Relaxed structures: Fm-3m Au(111) on P6/mmm ThIr5(0001)

3 cells of Au(111) on 1 of ThIr5(0001), with [11-2] along [11-20]; the film is strained by +4.9% and +4.9% in the plane and −6.3% along its normal. The learned potential PET-MAD placed the film on the substrate, for up to three pairs of terminations. DFT then relaxed up to 6 Å on each side of the interface, with the rest of the substrate held and the rest of the film rigid, and the same atoms of each slab alone.

The interface (15 Au, 15 Ir and 3 Th atoms), relaxed in r2SCAN+rVV10:
33
Lattice="5.281 0 0 -2.6405 4.5735 0 0 0 35.84" pbc="T T F"
Ir 2.689 0.002 6.98
Ir 1.291 2.237 6.98
Ir -1.341 2.328 6.981
Ir 2.642 1.521 9.071
Ir -0.001 3.05 9.071
Th -2.635 4.567 9.091
Ir 2.875 0.003 11.23
Ir 1.202 2.084 11.226
Ir -1.438 2.495 11.229
Th 0.018 0.023 13.316
Ir 2.546 1.615 13.414
Ir 0.101 2.982 13.414
Ir 2.709 0.038 15.507
Ir -1.319 2.361 15.537
Ir 1.334 2.31 15.704
Th 0.027 0.056 17.264
Ir 2.839 1.423 17.787
Ir -0.182 3.198 17.785
Au 1.761 3.05 19.842
Au 1.732 0.063 19.973
Au -0.822 1.548 19.966
Au 3.49 3.077 22.149
Au 0.911 4.57 22.143
Au 0.889 1.558 22.178
Au -0.004 0.009 24.369
Au 2.637 1.533 24.369
Au -0.004 3.058 24.369
Au 1.758 0.007 26.593
Au -0.883 1.531 26.593
Au 1.758 3.056 26.593
Au 3.52 0.006 28.845
Au 0.879 1.53 28.845
Au -1.761 3.055 28.845

The slab of P6/mmm ThIr5(0001) alone (15 Ir and 3 Th atoms), relaxed in r2SCAN+rVV10:
18
Lattice="5.281 0 0 -2.6405 4.5735 0 0 0 24" pbc="T T F"
Ir 2.689 0.002 6.608
Ir 1.291 2.237 6.608
Ir -1.341 2.328 6.609
Ir 2.642 1.521 8.699
Ir -0.001 3.05 8.699
Th -2.635 4.567 8.719
Ir 2.875 0.003 10.858
Ir 1.202 2.084 10.854
Ir -1.438 2.495 10.857
Ir 2.771 1.606 13.036
Ir -0.128 2.979 13.04
Th -2.622 4.565 12.985
Ir 1.298 2.194 15.09
Ir 0.105 4.551 15.081
Ir -1.332 2.316 15.344
Th -2.618 4.551 17.05
Ir 2.293 1.278 17.36
Ir 0.401 3.24 17.362

The strained slab of Fm-3m Au(111) alone (15 Au atoms), relaxed in r2SCAN+rVV10:
15
Lattice="5.281 0 0 -2.6405 4.5735 0 0 0 22.4" pbc="T T F"
Au 1.769 0.022 6.786
Au -0.871 1.547 6.786
Au 1.769 3.071 6.786
Au 3.533 0.027 9.002
Au 0.892 1.552 9.002
Au -1.748 3.076 9.002
Au 0.004 0.013 11.201
Au 2.644 1.537 11.201
Au 0.004 3.061 11.201
Au 1.765 0.011 13.424
Au -0.875 1.535 13.424
Au 1.765 3.059 13.424
Au 3.527 0.009 15.676
Au 0.887 1.534 15.676
Au -1.754 3.058 15.676

The interface (15 Au, 15 Ir and 3 Th atoms), relaxed in r2SCAN+rVV10:
33
Lattice="5.281 0 0 -2.6405 4.5735 0 0 0 35.84" pbc="T T F"
Ir 2.704 1.905 6.963
Ir 0.062 2.666 6.963
Th -2.633 4.569 7.338
Ir -0.162 4.572 9.074
Ir -1.182 2.098 9.228
Ir 1.458 2.472 9.228
Ir 2.655 1.447 11.297
Ir 0.015 3.121 11.296
Th -2.618 4.563 11.58
Ir -1.305 2.292 13.475
Ir 1.332 2.272 13.483
Ir 0.038 4.57 13.574
Ir 2.658 1.584 15.679
Ir 0.01 2.982 15.679
Th -2.607 4.571 15.67
Ir 1.189 2.014 17.797
Ir -1.457 2.552 17.803
Ir 0.323 4.568 17.761
Au 0.016 0.013 19.368
Au 2.68 1.508 20.078
Au 0.031 3.07 20.076
Au -0.796 1.444 22.151
Au 1.838 3.112 22.151
Au -0.94 4.57 22.162
Au 0.911 1.514 24.368
Au -1.73 3.039 24.368
Au 0.911 4.563 24.368
Au 2.672 1.512 26.591
Au 0.032 3.037 26.591
Au -2.609 4.561 26.591
Au -0.847 1.511 28.843
Au 1.794 3.036 28.843
Au -0.847 4.56 28.843

The slab of P6/mmm ThIr5(0001) alone (15 Ir and 3 Th atoms), relaxed in r2SCAN+rVV10:
18
Lattice="5.281 0 0 -2.6405 4.5735 0 0 0 24" pbc="T T F"
Ir 2.704 1.905 6.601
Ir 0.062 2.666 6.601
Th -2.633 4.569 6.976
Ir -0.162 4.572 8.713
Ir -1.182 2.098 8.867
Ir 1.458 2.472 8.867
Ir 2.655 1.447 10.936
Ir 0.015 3.121 10.935
Th -2.618 4.563 11.219
Ir -1.246 2.217 13.069
Ir 1.39 2.363 13.112
Ir 2.583 0.008 13.228
Ir 2.718 1.631 15.27
Ir -0.024 2.942 15.267
Th -2.637 4.571 15.586
Ir 2.591 0.028 17.319
Ir -1.246 2.25 17.442
Ir 1.331 2.284 17.4
